Relaxed structures: P3221 SiO2(10-10) on P2/c YTaO4(001)

1 cell of SiO2(10-10) on 1 of YTaO4(001), with [1-210] along [100]; the film is strained by +4.8% and +0.9% in the plane and −1.1% along its normal. The learned potential PET-MAD placed the film on the substrate, for up to three pairs of terminations. DFT then relaxed up to 6 Å on each side of the interface, with the rest of the substrate held and the rest of the film rigid, and the same atoms of each slab alone.

The interface (58 O, 15 Si, 7 Ta and 7 Y atoms), relaxed in r2SCAN+rVV10:
87
Lattice="5.1082 0 0 0 5.4317 0 0 0 53.76" pbc="T T F"
O 0.202 2.719 7.272
O 3.307 0.319 7.443
Ta 4.409 1.507 8.32
Y 1.83 4.14 8.362
O 0.621 0.375 9.071
O 3.093 2.471 9.412
O 0.446 2.992 9.882
O 3.041 5.033 10.137
Y 1.645 1.291 10.963
Ta 4.214 3.819 10.974
O 0.248 5.043 11.78
O 2.868 3.033 12.188
O 0.135 2.419 12.399
O 2.726 0.444 12.815
Ta 3.907 1.658 13.608
Y 1.353 4.16 13.608
O 5.089 0.444 14.4
O 2.576 2.378 14.883
O 4.938 3.053 14.962
O 2.425 4.988 15.444
Y 1.053 1.271 16.237
Ta 3.607 3.774 16.237
O 4.788 4.988 17.029
O 2.275 3.053 17.512
O 4.637 2.378 17.591
O 2.124 0.444 18.073
Ta 3.306 1.658 18.866
Y 0.752 4.16 18.866
O 4.488 0.444 19.659
O 1.966 2.356 20.156
O 4.318 3.049 20.207
O 1.789 4.942 20.733
Y 0.453 1.269 21.513
Ta 2.979 3.718 21.503
O 4.179 4.983 22.199
O 4.042 2.409 22.832
O 1.664 3.003 22.839
O 1.557 0.406 23.352
Y 0.092 4.196 23.95
Ta 2.739 1.609 24.226
O 4.026 0.494 24.732
O 3.489 3.294 25.279
O 1.584 1.432 25.849
O 0.313 4.536 26.456
Si 3.892 3.903 26.726
Si 1.387 0.281 26.959
O 2.803 4.969 27.261
O 4.043 2.722 27.81
O 0.807 0.89 28.334
Si 4.999 2.079 28.938
O 0.847 3.252 29.509
O 4.054 1.442 30.079
O 2.813 4.601 30.659
Si 1.363 3.915 30.89
Si 3.918 0.248 31.164
O 0.269 5.008 31.391
O 1.485 2.717 31.973
O 3.386 0.9 32.544
Si 2.437 2.083 33.113
O 3.386 3.264 33.684
O 1.485 1.445 34.251
O 0.269 4.588 34.836
Si 3.918 3.915 35.063
Si 1.364 0.248 35.337
O 2.823 5.008 35.564
O 4.04 2.717 36.146
O 0.832 0.9 36.716
Si 4.991 2.083 37.286
O 0.832 3.264 37.856
O 4.039 1.445 38.424
O 2.823 4.588 39.008
Si 1.364 3.915 39.236
Si 3.918 0.248 39.51
O 0.269 5.008 39.737
O 1.485 2.717 40.319
O 3.392 0.909 40.89
Si 2.454 2.1 41.453
O 3.394 3.293 42.017
O 1.522 1.498 42.625
O 0.109 4.785 43.206
Si 3.838 3.972 43.413
Si 1.294 0.325 43.719
O 2.655 4.928 43.943
O 4.118 2.764 44.471
O 0.873 1.06 45.101
Si 0.248 2.488 45.475
O 0.78 3.47 46.49

The strained slab of P3221 SiO2(10-10) alone (30 O and 15 Si atoms), relaxed in r2SCAN+rVV10:
45
Lattice="5.1082 0 0 0 5.4317 0 0 0 34.56" pbc="T T F"
O 1.584 1.614 7.059
O 4.974 4.848 7.443
Si 1.181 0.401 7.897
Si 3.791 4.066 8.097
O 2.355 4.649 8.168
O 4.061 2.766 8.939
O 0.692 0.762 9.455
Si 5.02 2.029 10.051
O 0.867 3.2 10.623
O 4.032 1.452 11.198
O 2.816 4.593 11.753
Si 1.364 3.901 11.991
Si 3.92 0.24 12.271
O 0.271 4.999 12.497
O 1.487 2.709 13.08
O 3.388 0.892 13.65
Si 2.438 2.074 14.22
O 3.387 3.256 14.79
O 1.487 1.436 15.358
O 0.271 4.579 15.942
Si 3.92 3.907 16.17
Si 1.365 0.24 16.444
O 2.825 4.999 16.67
O 4.041 2.709 17.253
O 0.834 0.892 17.823
Si 4.993 2.074 18.392
O 0.833 3.256 18.963
O 4.041 1.436 19.531
O 2.825 4.579 20.115
Si 1.366 3.907 20.342
Si 3.92 0.24 20.616
O 0.271 4.999 20.843
O 1.487 2.709 21.425
O 3.393 0.9 21.996
Si 2.456 2.091 22.559
O 3.395 3.284 23.124
O 1.524 1.489 23.731
O 0.111 4.777 24.312
Si 3.84 3.964 24.519
Si 1.295 0.316 24.826
O 2.657 4.919 25.05
O 4.12 2.755 25.578
O 0.874 1.052 26.208
Si 0.25 2.479 26.582
O 0.781 3.461 27.596

The interface (58 O, 15 Si, 7 Ta and 7 Y atoms), relaxed in r2SCAN+rVV10:
87
Lattice="5.1082 0 0 0 5.4317 0 0 0 53.76" pbc="T T F"
O 0.202 2.719 7.436
O 3.307 0.319 7.607
Ta 4.409 1.507 8.484
Y 1.83 4.14 8.526
O 0.621 0.375 9.235
O 3.093 2.471 9.575
O 0.446 2.992 10.046
O 3.041 5.033 10.3
Y 1.645 1.291 11.126
Ta 4.214 3.819 11.137
O 0.248 5.043 11.944
O 2.868 3.033 12.351
O 0.135 2.419 12.562
O 2.726 0.444 12.979
Ta 3.907 1.658 13.771
Y 1.353 4.16 13.771
O 5.089 0.444 14.564
O 2.576 2.378 15.046
O 4.938 3.053 15.126
O 2.425 4.988 15.608
Y 1.053 1.271 16.401
Ta 3.607 3.774 16.401
O 4.788 4.988 17.193
O 2.275 3.053 17.675
O 4.637 2.378 17.755
O 2.124 0.444 18.237
Ta 3.306 1.658 19.03
Y 0.752 4.16 19.03
O 4.488 0.444 19.822
O 1.962 2.378 20.294
O 4.321 3.056 20.381
O 1.825 4.99 20.871
Y 0.46 1.261 21.665
Ta 2.976 3.751 21.659
O 4.161 4.973 22.47
O 1.642 3.018 22.902
O 4.048 2.357 22.973
O 1.505 0.385 23.56
Ta 2.78 1.584 24.263
Y 0.099 4.181 24.264
O 3.928 0.487 25.103
O 3.506 3.321 25.396
O 1.376 2.23 25.624
Si 2.362 3.165 26.517
O 1.452 4.454 26.956
O 3.029 2.554 27.842
O 4.981 0.706 28.183
Si 1.09 5.101 28.419
Si 3.634 1.395 28.775
O 2.451 0.318 29.01
O 0.625 3.988 29.488
O 4.042 2.102 30.158
Si 0.061 3.104 30.714
O 1.275 2.215 31.311
O 4.476 4.001 31.866
O 3.26 0.858 32.45
Si 1.801 1.531 32.677
Si 4.355 5.197 32.951
O 0.706 0.438 33.178
O 1.922 2.729 33.76
O 3.823 4.546 34.331
Si 2.874 3.363 34.9
O 3.823 2.181 35.471
O 1.922 4.001 36.038
O 0.706 0.858 36.623
Si 4.355 1.531 36.85
Si 1.801 5.197 37.124
O 3.26 0.438 37.351
O 4.477 2.729 37.933
O 1.269 4.546 38.503
Si 0.32 3.363 39.073
O 1.268 2.181 39.643
O 4.476 4.001 40.211
O 3.26 0.858 40.795
Si 1.801 1.531 41.023
Si 4.356 5.193 41.297
O 0.697 0.454 41.542
O 1.917 2.738 42.1
O 3.86 4.496 42.668
Si 2.891 3.34 43.243
O 3.67 2.104 43.895
O 1.914 4.095 44.331
O 0.199 0.512 45.137
Si 1.649 5.388 45.187
Si 4.148 1.707 45.445
O 2.825 0.715 45.884
O 4.572 2.868 46.34

The strained slab of P3221 SiO2(10-10) alone (30 O and 15 Si atoms), relaxed in r2SCAN+rVV10:
45
Lattice="5.1082 0 0 0 5.4317 0 0 0 34.56" pbc="T T F"
O 3.936 4.89 7.25
Si 3.289 3.809 8.084
O 3.841 2.336 8.378
O 1.987 4.045 9.015
O 0.556 0.8 9.555
Si 4.284 1.598 9.75
Si 1.723 5.258 10.073
O 3.114 0.621 10.29
O 4.505 2.787 10.84
O 1.276 4.575 11.468
Si 0.329 3.38 12.017
O 1.263 2.187 12.588
O 4.472 4 13.155
O 3.256 0.857 13.739
Si 1.797 1.53 13.967
Si 4.35 5.196 14.241
O 0.702 0.437 14.468
O 1.918 2.728 15.05
O 3.819 4.545 15.62
Si 2.87 3.362 16.19
O 3.818 2.18 16.76
O 1.918 4 17.328
O 0.702 0.857 17.912
Si 4.351 1.53 18.14
Si 1.796 5.196 18.413
O 3.256 0.437 18.64
O 4.472 2.728 19.223
O 1.265 4.545 19.793
Si 0.315 3.362 20.362
O 1.264 2.18 20.933
O 4.472 4 21.501
O 3.256 0.857 22.085
Si 1.797 1.53 22.312
Si 4.351 5.192 22.586
O 0.693 0.453 22.831
O 1.913 2.737 23.39
O 3.856 4.495 23.957
Si 2.887 3.339 24.533
O 3.666 2.103 25.185
O 1.91 4.094 25.621
O 0.195 0.511 26.426
Si 1.645 5.387 26.476
Si 4.143 1.706 26.734
O 2.821 0.714 27.174
O 4.567 2.867 27.63
